Relaxed crystal structures

EuYSi4N7 (P63mc), relaxed in r2SCAN:
{"group": "P6_3mc", "cell": {"a": 6.009, "c": 9.809}, "sites": [["Eu", "2b", "1/3", "2/3", 0], ["Y", "2b", "1/3", "2/3", 0.3672], ["Si", "2a", 0, 0, 0.4431], ["Si", "6c", 0.1736, 0.8264, 0.6764], ["N", "2a", 0, 0, 0.2526], ["N", "6c", 0.1527, 0.8473, 0.5037], ["N", "6c", 0.4886, 0.5114, 0.7276]]}

URuSi (Pnma), relaxed in r2SCAN:
{"group": "Pnma", "cell": {"a": 7.532, "b": 4.202, "c": 6.514}, "sites": [["U", "4c", 0.0035, 0.25, 0.1531], ["Ru", "4c", 0.3729, 0.25, 0.9254], ["Si", "4c", 0.1946, 0.25, 0.6107]]}
